Relaxed structures: F-43m InSb(110) on P43212 Y2Ge2O7(001)

3 cells of InSb(110) on 2 of Y2Ge2O7(001), with [001] along [100]; the film is strained by +4.2% and −1.8% in the plane and −1.4% along its normal. The learned potential PET-MAD placed the film on the substrate, for up to three pairs of terminations. DFT then relaxed up to 6 Å on each side of the interface, with the rest of the substrate held and the rest of the film rigid, and the same atoms of each slab alone.

The interface (24 Ge, 30 In, 84 O, 30 Sb and 24 Y atoms), relaxed in r2SCAN+rVV10:
192
Lattice="6.7994 0 0 0 13.5989 0 0 0 56" pbc="T T F"
O 4.925 4.329 7.251
O 4.925 11.129 7.251
O 3.517 1.601 7.69
O 3.517 8.401 7.69
Y 4.157 6.213 7.955
Y 4.157 13.012 7.955
Ge 3.965 3.221 8.223
Ge 3.965 10.021 8.223
O 2.838 4.617 8.741
O 2.838 11.417 8.741
O 4.879 2.674 9.7
O 4.879 9.473 9.7
O 4.721 6.166 10.032
O 4.721 12.965 10.032
O 0.413 4.547 10.717
O 0.413 11.346 10.717
O 0.568 0.327 10.807
O 0.568 7.126 10.807
Y 2.503 5.666 10.921
Y 2.503 12.466 10.921
Ge 6.141 5.892 11.027
Ge 6.141 12.692 11.027
Ge 4.099 2.351 11.252
Y 0.832 2.493 11.296
Ge 4.099 9.151 11.252
Y 0.832 9.292 11.296
O 2.88 3.585 11.407
O 2.88 10.384 11.407
O 2.958 1.055 11.696
O 2.958 7.854 11.696
O 5.568 2.26 12.182
O 5.568 9.059 12.182
O 5.393 5.604 12.614
O 5.393 12.403 12.614
O 2.385 5.554 13.205
O 2.385 12.353 13.205
O 1.097 2.971 13.531
O 1.097 9.771 13.531
Y 2.398 0.845 14.069
Ge 2.36 4.078 14.13
Y 2.398 7.645 14.069
Ge 2.36 10.877 14.13
O 0.214 0.526 14.214
O 3.614 2.873 14.183
O 0.214 7.326 14.214
O 3.614 9.673 14.183
Y 5.798 2.554 14.327
Ge 5.76 6.121 14.266
Y 5.798 9.354 14.327
Ge 5.76 12.921 14.266
O 4.497 0.428 14.865
O 4.497 7.228 14.865
O 5.827 4.652 15.194
O 5.827 11.451 15.194
O 2.056 4.743 15.745
O 2.056 11.543 15.745
O 2.148 0.973 16.297
O 2.148 7.772 16.297
O 6.371 2.303 16.626
O 6.371 9.102 16.626
Ge 0.678 1.04 17.225
Y 4.245 1.001 17.164
Ge 0.678 7.839 17.225
Y 4.245 7.801 17.164
O 3.926 3.186 17.308
O 6.273 6.585 17.277
O 3.926 9.985 17.308
O 6.273 13.385 17.277
Ge 2.722 4.439 17.361
Y 5.954 4.401 17.422
Ge 2.722 11.239 17.361
Y 5.954 11.201 17.422
O 3.828 5.702 17.96
O 3.828 12.502 17.96
O 1.252 4.372 18.289
O 1.252 11.172 18.289
O 1.344 1.344 18.84
O 1.344 8.143 18.84
O 4.372 1.252 19.391
O 4.372 8.052 19.391
O 5.702 3.828 19.721
O 5.702 10.628 19.721
Ge 4.439 2.722 20.319
Y 4.401 5.954 20.258
Ge 4.439 9.521 20.319
Y 4.401 12.754 20.258
O 3.186 3.926 20.372
O 6.585 6.273 20.403
O 3.186 10.725 20.372
O 6.585 13.073 20.403
Ge 1.04 0.678 20.456
Y 1.001 4.245 20.517
Ge 1.04 7.478 20.456
Y 1.001 11.044 20.517
O 2.304 6.354 21.039
O 2.303 13.16 21.049
O 1.027 2.145 21.398
O 0.989 8.946 21.385
O 4.82 2.207 21.976
O 4.775 8.991 21.975
O 4.616 5.63 22.383
O 4.62 12.513 22.415
O 0.399 11.26 22.839
O 0.459 4.429 22.861
O 0.491 6.96 23.178
O 0.542 0.199 23.26
Ge 6.095 5.707 23.282
Y 2.561 5.884 23.296
Ge 6.107 12.56 23.312
Y 2.568 12.695 23.315
Ge 3.98 9.299 23.538
Ge 4.12 2.478 23.589
Y 0.963 2.297 23.652
O 2.883 3.714 23.745
Y 0.803 9.088 23.676
O 2.742 10.522 23.688
O 3.023 1.15 23.911
O 2.935 7.937 23.863
O 5.578 2.683 24.568
O 5.358 9.62 24.554
O 5.301 5.895 24.856
O 5.385 12.797 24.895
O 0.359 8.092 25.696
O 0.672 1.1 26.121
Ge 6.246 6.621 26.189
Ge 6.211 13.356 26.371
Y 5.958 2.861 26.717
O 0.254 5.133 26.726
Y 5.636 9.533 26.715
O 6.652 11.73 26.966
O 5.153 0.903 27.164
O 5.321 7.455 27.385
Sb 2.606 8.558 27.789
Sb 3.216 3.745 27.876
Sb 3.284 12.498 27.892
In 1.896 1.264 28.091
In 1.547 5.944 28.38
In 1.208 10.926 28.667
Sb 6.534 1.438 30.142
In 4.35 8.196 30.074
In 4.715 3.663 30.33
Sb 6.292 6.033 30.344
In 4.654 12.89 30.316
Sb 6.056 10.464 30.547
In 1.24 1.448 32.577
Sb 2.945 3.716 32.577
In 1.24 5.981 32.577
Sb 2.945 8.249 32.577
In 1.24 10.514 32.577
Sb 2.945 12.782 32.577
Sb 6.345 1.449 34.854
In 4.639 3.715 34.853
Sb 6.345 5.982 34.854
In 4.639 8.248 34.853
Sb 6.345 10.515 34.854
In 4.639 12.781 34.853
In 1.24 1.448 37.13
Sb 2.945 3.716 37.13
In 1.24 5.981 37.13
Sb 2.945 8.249 37.13
In 1.24 10.514 37.13
Sb 2.945 12.782 37.13
Sb 6.345 1.449 39.407
In 4.639 3.715 39.407
Sb 6.345 5.982 39.407
In 4.639 8.248 39.407
Sb 6.345 10.515 39.407
In 4.639 12.781 39.407
In 1.24 1.448 41.683
Sb 2.945 3.716 41.684
In 1.24 5.981 41.683
Sb 2.945 8.249 41.684
In 1.24 10.514 41.683
Sb 2.945 12.782 41.684
Sb 6.345 1.449 43.96
In 4.639 3.715 43.96
Sb 6.345 5.982 43.96
In 4.639 8.248 43.96
Sb 6.345 10.515 43.96
In 4.639 12.781 43.96
Sb 2.894 3.72 46.211
Sb 2.894 8.253 46.211
Sb 2.894 12.786 46.211
In 1.193 1.454 46.292
In 1.193 5.987 46.292
In 1.193 10.52 46.292
In 5.114 3.719 47.915
In 5.114 8.252 47.915
In 5.114 12.785 47.915
Sb 6.52 1.453 48.737
Sb 6.52 5.986 48.737
Sb 6.52 10.519 48.737

The strained slab of F-43m InSb(110) alone (30 In and 30 Sb atoms), relaxed in r2SCAN+rVV10:
60
Lattice="6.7994 0 0 0 13.5989 0 0 0 34.56" pbc="T T F"
Sb 3.123 3.693 6.794
Sb 3.123 8.226 6.793
Sb 3.124 12.759 6.793
In 1.712 1.426 7.633
In 1.712 5.96 7.633
In 1.712 10.493 7.633
In 4.579 3.692 9.241
In 4.578 8.225 9.241
In 4.578 12.758 9.241
Sb 6.289 1.426 9.341
Sb 6.289 5.959 9.341
Sb 6.289 10.492 9.341
In 1.24 1.421 11.589
Sb 2.945 3.689 11.589
In 1.24 5.955 11.589
Sb 2.945 8.222 11.589
In 1.24 10.487 11.589
Sb 2.945 12.755 11.589
Sb 6.345 1.423 13.866
In 4.639 3.688 13.865
Sb 6.345 5.955 13.866
In 4.639 8.221 13.865
Sb 6.345 10.488 13.866
In 4.639 12.754 13.865
In 1.24 1.421 16.142
Sb 2.945 3.689 16.142
In 1.24 5.955 16.142
Sb 2.945 8.222 16.142
In 1.24 10.487 16.142
Sb 2.945 12.755 16.142
Sb 6.345 1.423 18.419
In 4.639 3.688 18.418
Sb 6.345 5.955 18.419
In 4.639 8.221 18.418
Sb 6.345 10.488 18.419
In 4.639 12.754 18.418
In 1.24 1.421 20.695
Sb 2.945 3.689 20.695
In 1.24 5.955 20.695
Sb 2.945 8.222 20.695
In 1.24 10.487 20.695
Sb 2.945 12.755 20.695
Sb 6.345 1.423 22.972
In 4.639 3.688 22.971
Sb 6.345 5.955 22.972
In 4.639 8.221 22.971
Sb 6.345 10.488 22.972
In 4.639 12.754 22.971
Sb 2.894 3.694 25.223
Sb 2.894 8.226 25.223
Sb 2.894 12.759 25.223
In 1.193 1.427 25.303
In 1.193 5.96 25.303
In 1.193 10.493 25.303
In 5.114 3.692 26.927
In 5.114 8.225 26.927
In 5.114 12.758 26.927
Sb 6.52 1.426 27.749
Sb 6.52 5.959 27.749
Sb 6.52 10.492 27.749
